Relaxed structures from a DFT study of interstitial F in amorphous Ga-Zn oxide (Ga:Zn = 1:5)

They can include metastable forms and reference structures, such as a clean host or a free molecule. Learned potentials proposed many of the starting structures, and made any amorphous part.

A periodic cell (FGa12O78Zn60, charge -1), relaxed in r2SCAN:
151
Lattice="12.244 0 0 0 12.244 0 0 0 12.244" pbc="T T T"
Zn 8.823 11.678 0.009
O 2.78 9.813 0.054
O 7.58 10.225 0.078
Ga 0.994 3.535 0.239
O 5.026 12.116 0.243
Zn 7.685 2.375 0.406
Ga 3.808 8.296 0.362
O 10.274 9.847 0.364
Zn 5.703 10.291 0.41
O 0.909 5.319 0.641
O 0.097 0.378 0.747
Ga 8.744 8.959 0.77
O 9.524 2.392 0.994
Zn 2.755 5.791 1.138
Zn 5.841 4.356 1.153
Zn 11.482 6.21 1.275
O 9.694 5.541 1.502
Zn 11.207 11.242 1.461
O 5.17 8.856 1.667
O 0.346 9.848 1.712
O 3.152 1.366 1.815
O 4.075 4.646 1.814
O 0.594 2.821 1.856
O 2.688 7.648 1.881
Zn 2.243 9.93 1.905
Zn 5.215 0.772 1.993
Ga 1.246 1.091 1.972
O 6.321 2.473 1.971
O 9.436 11.94 2.062
O 6.491 5.969 2.451
Ga 9.514 1.501 2.571
O 8.235 9.021 2.598
Zn 6.577 7.887 2.707
Zn 3.492 3.021 2.86
Zn 8.404 5.588 2.88
O 6.017 11.508 2.938
O 12.14 6.844 3.01
Zn 7.95 11.052 3.009
Zn 11.996 8.823 3.145
Zn 4.932 9.901 3.337
Zn 4.931 5.401 3.486
Zn 1.894 7.111 3.545
O 3.124 10.495 3.51
O 1.02 0.348 3.615
Zn 0.114 3.542 3.591
O 10.812 2.127 3.713
O 8.138 1.544 3.816
Ga 6.755 2.829 3.928
O 2.027 3.685 4.009
O 5.019 3.542 4.147
O 7.947 4.25 4.336
Zn 10.772 6.435 4.338
Zn 2.689 0.056 4.45
O 8.831 6.766 4.44
O 5.968 8.625 4.506
Zn 9.012 8.707 4.481
O 4.348 0.945 4.649
O 3.474 6.233 4.573
O 10.836 9.226 4.575
O 1.175 8.486 4.742
Zn 11.863 0.889 4.799
Zn 9.67 3.373 4.845
O 11.196 4.578 4.754
Zn 5.974 12.071 4.885
O 7.838 11.273 4.981
Zn 2.481 9.767 5.217
Ga 2.703 4.711 5.324
Zn 8.886 0.623 5.483
Zn 4.8 7.489 5.634
Zn 7.68 5.694 5.709
O 6.496 2.193 5.89
Ga 4.64 2.164 6.011
Ga 12.035 8.648 5.956
Zn 6.94 9.712 5.954
O 10.639 12.185 5.957
O 2.119 11.443 6.228
O 11.239 7.001 6.283
O 0.324 1.855 6.365
O 3.666 8.823 6.385
O 9.297 2.407 6.472
O 8.708 9.093 6.541
O 5.556 10.949 6.519
O 3.668 3.65 6.556
Zn 11.687 5.071 6.589
O 5.888 6.15 6.571
O 1.417 4.966 6.654
Zn 9.963 10.659 6.888
Zn 1.623 2.956 7.139
Zn 0.398 11.967 7.067
O 11.854 10 7.189
Zn 9.662 7.491 7.324
Zn 3.733 11.252 7.293
Ga 7.66 2.438 7.362
O 4.399 0.983 7.533
O 8.502 5.994 7.478
Zn 10.972 2.074 7.627
Zn 4.659 5.063 7.647
Zn 6.133 12.166 7.917
O 1.154 7.958 8.013
Ga 2.925 8.47 8.007
O 7.777 0.764 8.052
O 11.022 4.112 8.073
Zn 1.642 6.087 8.22
Zn 6.871 6.726 8.3
O 3.576 6.774 8.412
O 7.297 3.734 8.57
O 11.992 0.547 8.715
Zn 9.107 4.537 8.742
O 9.565 11.018 8.838
O 2.079 2.571 8.91
Zn 12.006 8.972 8.903
O 3.397 10.007 8.946
O 6.902 8.617 9.031
Zn 8.561 9.471 8.989
O 10.19 8.196 9.104
Zn 3.712 1.533 9.238
F 9.721 2.332 9.339
O 4.377 4.422 9.425
Zn 5.27 9.66 9.622
Zn 8.845 0.565 9.665
O 5.834 11.467 9.68
Zn 11.572 4.281 9.937
O 1.088 5.267 9.864
Zn 11.237 11.402 9.888
Zn 0.916 1.41 9.991
Zn 2.637 4.002 10.098
O 6.306 6.117 10.057
Zn 6.136 3.878 10.175
Zn 4.383 6.315 10.185
O 0.379 10.091 10.395
O 9.861 5.203 10.48
O 2.528 0.404 10.571
O 5.034 2.026 10.624
Zn 2.314 10.723 10.638
Zn 10.157 7.139 10.705
Ga 5.939 0.468 10.987
Zn 6.873 7.734 10.962
O 10.191 0.169 11.134
O 12.143 2.817 11.138
Zn 1.184 6.564 11.287
O 5.202 8.694 11.316
O 7.658 0.896 11.397
O 3.155 6.778 11.61
O 11.766 7.371 11.824
O 2.666 3.231 11.857
O 8.516 7.463 11.92
Zn 3.455 1.428 12.019
O 7.096 4.135 11.968
Zn 10.952 1.618 12.14
Zn 8.742 5.218 12.108
Zn 12.092 9.266 12.096

A periodic cell (FGa12O78Zn60, charge -1), relaxed in HSE06:
151
Lattice="12.244 0 0 0 12.244 0 0 0 12.244" pbc="T T T"
Zn 8.815 11.692 0.026
O 2.797 9.816 0.054
O 7.578 10.232 0.074
Ga 0.99 3.531 0.235
O 5.034 12.119 0.252
Zn 7.681 2.38 0.406
Ga 3.805 8.295 0.361
O 10.27 9.845 0.389
Zn 5.7 10.285 0.407
O 0.91 5.313 0.628
O 0.087 0.395 0.769
Ga 8.733 8.97 0.768
O 9.516 2.387 0.999
Zn 2.76 5.787 1.115
Zn 5.849 4.348 1.171
Zn 11.481 6.199 1.261
O 9.689 5.536 1.498
Zn 11.205 11.248 1.467
O 5.159 8.862 1.668
O 0.351 9.856 1.698
O 3.146 1.365 1.819
O 4.072 4.643 1.808
O 0.6 2.835 1.858
O 2.695 7.634 1.877
Zn 2.245 9.936 1.897
Zn 5.213 0.77 2.001
Ga 1.242 1.107 1.982
O 6.326 2.473 1.98
O 9.426 11.948 2.066
O 6.484 5.972 2.456
Ga 9.507 1.504 2.574
O 8.215 9.02 2.588
Zn 6.557 7.892 2.708
Zn 3.486 3.027 2.861
Zn 8.395 5.589 2.877
O 12.139 6.83 2.999
Zn 7.941 11.052 3.014
O 6.01 11.512 2.955
Zn 11.997 8.795 3.101
Zn 4.926 9.906 3.337
Zn 4.917 5.393 3.48
Zn 1.901 7.115 3.544
O 3.116 10.485 3.517
O 1.024 0.368 3.619
Zn 0.115 3.547 3.594
O 10.805 2.128 3.709
O 8.139 1.555 3.821
Ga 6.755 2.835 3.937
O 2.027 3.691 4.019
O 5.023 3.542 4.143
O 7.946 4.25 4.341
Zn 10.777 6.421 4.333
O 8.839 6.76 4.43
Zn 2.689 0.044 4.452
O 5.96 8.626 4.513
Zn 9.002 8.698 4.464
O 10.82 9.234 4.51
O 3.471 6.228 4.58
O 4.343 0.949 4.659
O 1.157 8.491 4.725
Zn 11.863 0.904 4.798
Zn 9.666 3.369 4.844
O 11.194 4.573 4.762
Zn 5.98 12.084 4.895
O 7.844 11.278 4.982
Zn 2.459 9.763 5.223
Ga 2.711 4.706 5.33
Zn 8.901 0.623 5.474
Zn 4.787 7.496 5.645
Zn 7.68 5.705 5.707
O 6.492 2.191 5.896
Ga 11.984 8.675 5.887
Zn 6.942 9.723 5.949
O 10.652 12.17 5.949
Ga 4.641 2.154 6.021
O 2.114 11.439 6.23
O 11.249 7.018 6.269
O 0.327 1.856 6.369
O 3.64 8.821 6.395
O 9.296 2.398 6.47
O 8.715 9.093 6.52
O 5.561 10.955 6.523
O 3.679 3.647 6.551
Zn 11.703 5.082 6.585
O 5.891 6.159 6.572
O 1.431 4.963 6.662
Zn 9.96 10.661 6.899
Zn 1.625 2.957 7.146
Zn 0.388 11.966 7.063
O 11.853 9.973 7.167
Zn 9.67 7.498 7.316
Zn 3.734 11.237 7.285
Ga 7.664 2.431 7.361
O 4.395 0.975 7.535
O 8.508 6.006 7.473
Zn 10.976 2.08 7.622
Zn 4.667 5.057 7.647
Zn 6.124 12.17 7.93
Ga 2.931 8.465 8.028
O 7.767 0.767 8.06
O 11.027 4.12 8.066
O 1.185 7.938 8.127
Zn 1.673 6.075 8.234
Zn 6.875 6.74 8.292
O 3.606 6.772 8.397
O 7.312 3.731 8.56
O 12.001 0.545 8.716
Zn 9.114 4.55 8.731
O 9.562 11.021 8.836
O 2.092 2.563 8.909
Zn 12.006 8.969 8.893
O 3.411 10.002 8.95
O 6.91 8.625 9.032
Zn 8.579 9.462 9.01
O 10.187 8.194 9.103
Zn 3.712 1.51 9.245
F 9.731 2.325 9.331
O 4.384 4.427 9.433
Zn 5.28 9.666 9.634
Zn 8.838 0.571 9.672
O 5.833 11.474 9.693
Zn 11.575 4.279 9.932
O 1.101 5.245 9.867
Zn 11.229 11.417 9.887
Zn 0.924 1.413 9.989
O 6.314 6.12 10.047
Zn 2.651 3.981 10.106
Zn 6.149 3.889 10.165
Zn 4.391 6.318 10.177
O 0.363 10.099 10.391
O 9.866 5.207 10.475
O 2.524 0.394 10.575
O 5.029 2.018 10.627
Zn 2.303 10.713 10.634
Zn 10.156 7.141 10.71
Ga 5.936 0.471 10.996
Zn 6.873 7.731 10.955
O 10.183 0.167 11.143
O 12.142 2.814 11.14
Zn 1.185 6.552 11.277
O 5.205 8.688 11.322
O 7.651 0.899 11.402
O 3.161 6.783 11.603
O 11.772 7.372 11.817
O 2.657 3.216 11.864
O 8.518 7.479 11.918
Zn 3.451 1.417 12.022
O 7.093 4.138 11.969
Zn 10.947 1.619 12.143
Zn 8.748 5.208 12.1
Zn 12.074 9.269 12.088
